Relaxed structures from a DFT study of cleavage through a sheet of interstitial H in the (111) plane of Al (Fm-3m); 4.84 H per nm² or 1 per 3 primitive cells of the plane, neutral cell, cut between atomic planes 2.30 Å apart

They can include metastable forms, forms that only their symmetry keeps from distorting, and reference structures, such as a clean host or a free molecule. Many lattices were held, and may come from another functional. Learned potentials proposed many of the starting structures, and made any amorphous part.

A slab (21 Al atoms), relaxed in r2SCAN with the first 3 atoms held:
21
Lattice="4.2301 -2.4422 0 4.2301 2.4422 0 0 0 26.3" pbc="T T F"
Al 2.82 -1.628 13.158
Al 1.41 0.814 13.158
Al 4.23 0.814 13.158
Al 2.822 -1.625 6.201
Al 5.642 -1.625 6.201
Al 4.232 0.817 6.201
Al 4.226 -0.815 8.532
Al 7.046 -0.815 8.532
Al 5.636 1.627 8.532
Al 4.23 -2.439 10.837
Al 2.82 0.003 10.837
Al 5.64 0.003 10.837
Al 1.412 -0.812 15.478
Al 4.232 -0.812 15.478
Al 2.822 1.63 15.478
Al 2.821 -0.004 17.783
Al 5.641 -0.004 17.783
Al 4.231 2.438 17.783
Al 2.821 -1.625 20.115
Al 5.641 -1.625 20.115
Al 4.231 0.817 20.115

A slab (21 Al and 1 H atoms), relaxed in r2SCAN with the first 3 atoms held:
22
Lattice="4.2301 -2.4422 0 4.2301 2.4422 0 0 0 26.3" pbc="T T F"
Al 2.82 -1.627 13.158
Al 5.64 -1.627 13.158
Al 4.23 0.815 13.158
Al 2.82 -1.627 6.194
Al 5.64 -1.627 6.2
Al 4.23 0.815 6.194
Al 1.41 -0.813 8.527
Al 4.23 -0.813 8.527
Al 7.05 -0.813 8.527
Al 2.823 -0.001 10.837
Al 5.64 0.005 10.837
Al 8.457 -0.001 10.837
Al 4.215 -0.804 15.476
Al 7.065 -0.804 15.476
Al 5.64 1.612 15.476
Al 4.252 -2.428 17.776
Al 2.798 0.014 17.776
Al 5.64 -0.024 17.776
Al 2.82 -1.627 20.026
Al 4.23 0.815 20.026
Al 5.64 -1.627 20.405
H 5.64 -1.627 22.015

A slab (21 Al and 1 H atoms), relaxed in r2SCAN with the first 3 atoms held:
22
Lattice="4.2301 -2.4422 0 4.2301 2.4422 0 0 0 26.3" pbc="T T F"
Al 1.409 0.812 13.158
Al 4.229 0.812 13.158
Al 7.049 0.812 13.158
Al 1.408 0.813 6.21
Al 4.228 0.812 6.21
Al 7.048 0.813 6.21
Al 4.229 -0.816 8.533
Al 2.819 1.626 8.535
Al 5.639 1.626 8.535
Al 2.816 0 10.836
Al 5.642 0 10.837
Al 4.229 2.437 10.837
Al 4.23 -0.817 15.481
Al 2.821 1.625 15.459
Al 5.641 1.625 15.459
Al 4.229 -2.432 17.778
Al 2.829 -0.008 17.78
Al 5.628 -0.008 17.778
Al 1.451 0.788 20.073
Al 7.01 0.785 20.074
Al 4.233 0.859 20.074
H 4.215 -0.808 20.983

A periodic cell of the crystal with a sheet of the guest (Al21H), relaxed in r2SCAN with its height free:
{"group": "C2/m", "cell": {"a": 4.884, "b": 8.46, "c": 16.248, "beta": 95.75}, "sites": [["Al", "2d", 0, 0.5, 0.5], ["Al", "4h", 0, 0.1669, 0.5], ["Al", "4i", 0.0716, 0, 0.2141], ["Al", "4i", 0.1358, 0.5, 0.9268], ["Al", "4i", 0.2135, 0, 0.6425], ["Al", "8j", 0.072, 0.3333, 0.2161], ["Al", "8j", 0.1454, 0.1699, 0.9268], ["Al", "8j", 0.2145, 0.3336, 0.6424], ["H", "2a", 0, 0, 0]]}

A periodic cell of the crystal with a sheet of the guest (21 Al and 1 H atoms), relaxed in r2SCAN with its height free:
22
Lattice="4.2301 -2.4422 0 4.2301 2.4422 0 -1.41 0.8141 16.1869" pbc="T T T"
Al 4.23 0.8 1.136
Al 7.05 0.8 1.136
Al 1.411 0.799 1.268
Al 4.224 -0.825 3.489
Al 2.83 1.618 3.489
Al 5.641 1.604 3.489
Al 2.818 -0.013 5.786
Al 5.64 -0.016 5.786
Al 4.231 2.429 5.786
Al 1.407 0.802 8.088
Al 4.227 0.803 8.089
Al 7.046 0.801 8.089
Al 4.226 -0.826 10.388
Al 2.815 1.617 10.391
Al 5.635 1.618 10.391
Al -0.006 0.003 12.688
Al 2.825 -0.017 12.689
Al 5.622 -0.018 12.688
Al 1.481 0.759 14.976
Al 6.964 0.757 14.972
Al 4.224 0.896 14.972
H 4.22 -0.822 15.623
